Relaxed structures: C2/m Ga2O3(100) on I4/mcm Ba3TiS5(001)

4 cells of Ga2O3(100) on 1 of Ba3TiS5(001), with [02-1] along [100]; the film is strained by +2.6% and −2.0% in the plane and −0.3% along its normal. The learned potential PET-MAD placed the film on the substrate, for up to three pairs of terminations. DFT then relaxed up to 6 Å on each side of the interface, with the rest of the substrate held and the rest of the film rigid, and the same atoms of each slab alone.

The interface (18 Ba, 64 Ga, 96 O, 30 S and 6 Ti atoms), relaxed in r2SCAN+rVV10:
214
Lattice="8.4275 0 0 0 8.4275 0 0 0 60.48" pbc="T T F"
S 3.976 4.101 7.696
Ba 3.47 6.873 7.972
Ba 1.348 3.05 8.084
S 2.66 0.915 9.836
S 1.265 5.568 9.877
S 7.304 2.8 10.023
S 5.559 7.115 10.087
Ti 0.041 4.239 11.264
Ba 4.325 4.189 11.287
Ti 4.16 8.4 11.27
Ba 8.389 0.002 11.576
S 5.363 1.309 12.628
S 1.359 3.022 12.63
S 7.19 5.414 12.699
S 2.994 7.146 12.71
S 0 0 14.764
Ba 2.854 1.36 14.764
Ba 7.067 2.854 14.764
S 4.214 4.214 14.764
Ba 1.36 5.574 14.764
Ba 5.574 7.067 14.764
S 5.47 1.257 16.872
S 1.257 2.957 16.872
S 7.171 5.47 16.872
S 2.957 7.171 16.872
Ba 0 0 18.231
Ti 4.214 0 18.231
Ti 0 4.214 18.231
Ba 4.214 4.214 18.231
S 2.957 1.257 19.59
S 7.171 2.957 19.59
S 1.257 5.47 19.59
S 5.47 7.171 19.59
S 0 0 21.698
Ba 5.574 1.36 21.698
Ba 1.36 2.854 21.698
S 4.214 4.214 21.698
Ba 7.067 5.574 21.698
Ba 2.854 7.067 21.698
S 2.992 1.276 23.76
S 7.203 3.005 23.771
S 1.34 5.403 23.82
S 5.362 7.114 23.803
Ba 8.391 0.004 24.896
Ba 4.307 4.192 25.057
Ti 0.041 4.2 25.216
Ti 4.164 8.426 25.189
S 5.566 1.287 26.353
S 7.279 5.638 26.424
S 1.302 2.909 26.606
S 2.649 7.469 26.597
Ba 3.428 1.451 28.465
S 4.038 4.439 28.546
Ba 1.187 5.454 28.462
Ga 4.119 4.582 30.795
O 1.814 0.5 30.937
O 8.174 6.83 30.94
O 6.318 0.229 31.019
O 8.407 2.314 31.045
O 3.85 2.482 31.006
O 1.93 4.434 30.987
O 6.115 4.77 31.003
O 4.214 6.634 30.989
Ga 8.27 0.367 31.291
Ga 6.157 6.697 31.254
Ga 1.905 2.511 31.36
Ga 5.105 1.399 31.902
Ga 7.205 3.537 31.857
Ga 0.858 5.645 31.944
Ga 3.003 7.742 31.867
O 6.16 2.474 32.934
O 1.917 6.733 32.95
O 4.03 0.368 32.968
O 4.063 4.55 32.968
O 8.234 4.578 32.98
O 6.207 6.676 33.139
O 8.301 0.332 33.176
O 1.955 2.435 33.203
Ga 3.05 3.566 34.127
Ga 5.079 5.59 34.077
Ga 7.205 7.734 34.229
Ga 0.881 1.413 34.257
Ga 4.125 0.279 34.891
Ga 6.21 2.42 34.883
Ga 8.336 4.504 34.899
Ga 2.03 6.608 34.891
O 6.042 0.486 35.009
O 8.138 2.582 35.031
O 1.847 4.69 34.972
O 3.952 6.771 34.965
O 2.068 0.238 35.085
O 4.172 2.372 35.057
O 6.253 4.466 35.051
O 8.386 6.565 35.078
O 3.973 0.431 36.881
O 6.08 2.538 36.881
O 8.187 4.644 36.881
O 1.866 6.751 36.881
O 8.4 0.245 36.971
O 2.08 2.352 36.971
O 4.187 4.459 36.971
O 6.293 6.566 36.971
Ga 1.908 0.419 37.051
Ga 4.015 2.526 37.051
Ga 6.122 4.633 37.051
Ga 8.228 6.74 37.051
Ga 7.235 1.398 37.828
Ga 0.914 3.505 37.828
Ga 3.021 5.612 37.828
Ga 5.128 7.719 37.828
O 6.148 0.378 38.893
O 8.255 2.485 38.893
O 1.935 4.592 38.893
O 4.042 6.699 38.893
O 1.999 0.313 38.977
O 4.106 2.42 38.977
O 6.213 4.527 38.977
O 8.32 6.634 38.977
Ga 3.022 1.398 40.043
Ga 5.128 3.505 40.043
Ga 7.235 5.612 40.043
Ga 0.915 7.719 40.043
Ga 6.243 0.27 40.818
Ga 8.35 2.377 40.818
Ga 2.029 4.484 40.818
Ga 4.136 6.59 40.818
O 8.176 0.444 40.901
O 1.856 2.551 40.901
O 3.963 4.658 40.901
O 6.069 6.764 40.901
O 4.176 0.255 40.986
O 6.283 2.362 40.986
O 8.39 4.469 40.986
O 2.07 6.576 40.986
O 6.084 0.426 42.805
O 8.191 2.533 42.805
O 1.87 4.64 42.805
O 3.977 6.747 42.805
O 2.084 0.241 42.895
O 4.191 2.348 42.895
O 6.298 4.455 42.895
O 8.405 6.562 42.895
Ga 4.019 0.415 42.975
Ga 6.126 2.522 42.975
Ga 8.233 4.629 42.975
Ga 1.912 6.736 42.975
Ga 0.919 1.394 43.751
Ga 3.026 3.501 43.751
Ga 5.132 5.607 43.751
Ga 7.239 7.714 43.751
O 8.259 0.374 44.817
O 1.939 2.481 44.817
O 4.046 4.587 44.817
O 6.153 6.694 44.817
O 4.11 0.309 44.9
O 6.217 2.416 44.9
O 8.324 4.523 44.9
O 2.003 6.629 44.9
Ga 5.133 1.394 45.967
Ga 7.239 3.501 45.967
Ga 0.919 5.608 45.967
Ga 3.026 7.715 45.967
Ga 8.354 0.266 46.742
Ga 2.034 2.373 46.742
Ga 4.14 4.479 46.742
Ga 6.247 6.586 46.742
O 1.86 0.44 46.825
O 3.967 2.547 46.825
O 6.074 4.653 46.825
O 8.181 6.76 46.825
O 6.288 0.251 46.909
O 8.394 2.358 46.909
O 2.074 4.465 46.909
O 4.181 6.572 46.909
O 8.202 0.431 48.721
O 1.881 2.538 48.721
O 3.988 4.645 48.721
O 6.095 6.752 48.721
O 4.224 0.198 48.788
O 6.331 2.305 48.788
O 0.011 4.412 48.788
O 2.118 6.519 48.788
Ga 6.147 0.383 48.93
Ga 8.254 2.489 48.93
Ga 1.934 4.596 48.93
Ga 4.041 6.703 48.93
Ga 3.056 1.368 49.582
Ga 5.163 3.475 49.582
Ga 7.269 5.582 49.582
Ga 0.949 7.688 49.582
O 1.974 0.343 50.625
O 4.08 2.45 50.625
O 6.187 4.556 50.625
O 8.294 6.663 50.625
O 6.224 0.306 50.876
O 8.331 2.413 50.876
O 2.01 4.519 50.876
O 4.117 6.626 50.876
Ga 7.27 1.367 51.964
Ga 0.949 3.474 51.964
Ga 3.056 5.581 51.964
Ga 5.163 7.688 51.964
Ga 1.997 0.32 52.515
Ga 4.104 2.427 52.515
Ga 6.211 4.534 52.515
Ga 8.318 6.641 52.515
O 0.041 0.169 52.798
O 3.958 0.466 52.777
O 2.147 2.276 52.798
O 6.064 2.572 52.777
O 4.254 4.383 52.798
O 8.171 4.679 52.777
O 6.361 6.49 52.798
O 1.851 6.786 52.777

The strained slab of C2/m Ga2O3(100) alone (64 Ga and 96 O atoms), relaxed in r2SCAN+rVV10:
160
Lattice="8.4275 0 0 0 8.4275 0 0 0 35.84" pbc="T T F"
O 1.802 0.502 7.035
O 3.908 2.609 7.035
O 6.015 4.716 7.035
O 8.122 6.823 7.035
O 6.311 0.206 7.055
O 8.418 2.314 7.055
O 2.097 4.42 7.055
O 4.204 6.527 7.056
Ga 8.272 0.352 7.308
Ga 1.951 2.459 7.308
Ga 4.058 4.566 7.308
Ga 6.165 6.673 7.308
Ga 5.106 1.411 7.864
Ga 7.213 3.519 7.865
Ga 0.892 5.626 7.864
Ga 2.999 7.732 7.864
O 4.045 0.366 8.95
O 6.151 2.473 8.95
O 8.258 4.58 8.95
O 1.938 6.687 8.95
O 8.292 0.332 9.196
O 1.971 2.439 9.196
O 4.078 4.546 9.196
O 6.185 6.653 9.196
Ga 0.89 1.412 10.239
Ga 2.997 3.519 10.239
Ga 5.104 5.626 10.239
Ga 7.211 7.733 10.239
Ga 4.12 0.291 10.897
Ga 6.227 2.398 10.897
Ga 8.334 4.505 10.897
Ga 2.013 6.612 10.897
O 6.042 0.475 11.029
O 8.149 2.582 11.03
O 1.828 4.689 11.029
O 3.935 6.796 11.029
O 2.067 0.24 11.096
O 4.173 2.347 11.096
O 6.28 4.454 11.096
O 8.387 6.561 11.096
O 3.981 0.42 12.907
O 6.088 2.527 12.907
O 8.195 4.634 12.907
O 1.875 6.74 12.907
O 8.409 0.235 12.997
O 2.088 2.342 12.997
O 4.195 4.449 12.997
O 6.302 6.555 12.997
Ga 1.916 0.409 13.076
Ga 4.023 2.516 13.076
Ga 6.13 4.622 13.076
Ga 8.237 6.729 13.076
Ga 7.244 1.387 13.853
Ga 0.923 3.494 13.853
Ga 3.03 5.601 13.853
Ga 5.137 7.708 13.853
O 6.157 0.367 14.919
O 8.264 2.474 14.919
O 1.943 4.581 14.919
O 4.05 6.688 14.919
O 2.007 0.302 15.002
O 4.114 2.409 15.002
O 6.221 4.516 15.002
O 8.328 6.623 15.002
Ga 3.03 1.387 16.069
Ga 5.137 3.494 16.069
Ga 7.244 5.601 16.069
Ga 0.923 7.708 16.069
Ga 6.251 0.259 16.843
Ga 8.358 2.366 16.843
Ga 2.038 4.473 16.843
Ga 4.145 6.58 16.843
O 8.185 0.433 16.927
O 1.864 2.54 16.927
O 3.971 4.647 16.927
O 6.078 6.754 16.927
O 4.185 0.245 17.011
O 6.292 2.352 17.011
O 8.399 4.458 17.011
O 2.078 6.565 17.011
O 6.093 0.416 18.83
O 8.2 2.522 18.83
O 1.879 4.629 18.83
O 3.986 6.736 18.83
O 2.092 0.231 18.92
O 4.199 2.337 18.92
O 6.306 4.444 18.92
O 8.413 6.551 18.92
Ga 4.027 0.405 19
Ga 6.134 2.511 19
Ga 8.241 4.618 19
Ga 1.921 6.725 19
Ga 0.927 1.383 19.777
Ga 3.034 3.49 19.777
Ga 5.141 5.597 19.777
Ga 7.248 7.704 19.777
O 8.268 0.363 20.842
O 1.947 2.47 20.842
O 4.054 4.577 20.842
O 6.161 6.684 20.842
O 4.119 0.298 20.926
O 6.225 2.405 20.926
O 8.332 4.512 20.926
O 2.012 6.619 20.926
Ga 5.141 1.383 21.992
Ga 7.248 3.49 21.992
Ga 0.927 5.597 21.992
Ga 3.034 7.704 21.992
Ga 8.363 0.255 22.767
Ga 2.042 2.362 22.767
Ga 4.149 4.469 22.767
Ga 6.256 6.575 22.767
O 6.296 0.24 22.935
O 1.868 0.429 22.85
O 8.403 2.347 22.935
O 3.975 2.536 22.85
O 2.082 4.454 22.935
O 6.082 4.643 22.85
O 4.189 6.561 22.935
O 8.189 6.75 22.85
O 8.21 0.42 24.746
O 1.89 2.527 24.746
O 3.997 4.634 24.746
O 6.103 6.741 24.746
O 4.233 0.188 24.813
O 6.34 2.294 24.813
O 0.019 4.401 24.813
O 2.126 6.508 24.813
Ga 6.156 0.372 24.955
Ga 8.263 2.479 24.955
Ga 1.942 4.586 24.955
Ga 4.049 6.692 24.955
Ga 3.064 1.357 25.607
Ga 5.171 3.464 25.607
Ga 7.278 5.571 25.607
Ga 0.957 7.678 25.607
O 1.982 0.332 26.65
O 4.089 2.439 26.65
O 6.196 4.546 26.65
O 8.303 6.653 26.65
O 6.233 0.295 26.901
O 8.34 2.402 26.901
O 2.019 4.509 26.901
O 4.126 6.616 26.901
Ga 7.279 1.356 27.989
Ga 0.958 3.463 27.989
Ga 3.065 5.57 27.989
Ga 5.172 7.677 27.989
Ga 2.006 0.31 28.54
Ga 4.113 2.417 28.54
Ga 6.219 4.523 28.54
Ga 8.326 6.63 28.54
O 0.049 0.159 28.823
O 3.966 0.455 28.803
O 2.156 2.265 28.823
O 6.073 2.562 28.803
O 4.263 4.372 28.823
O 8.18 4.668 28.803
O 6.37 6.479 28.823
O 1.859 6.775 28.803
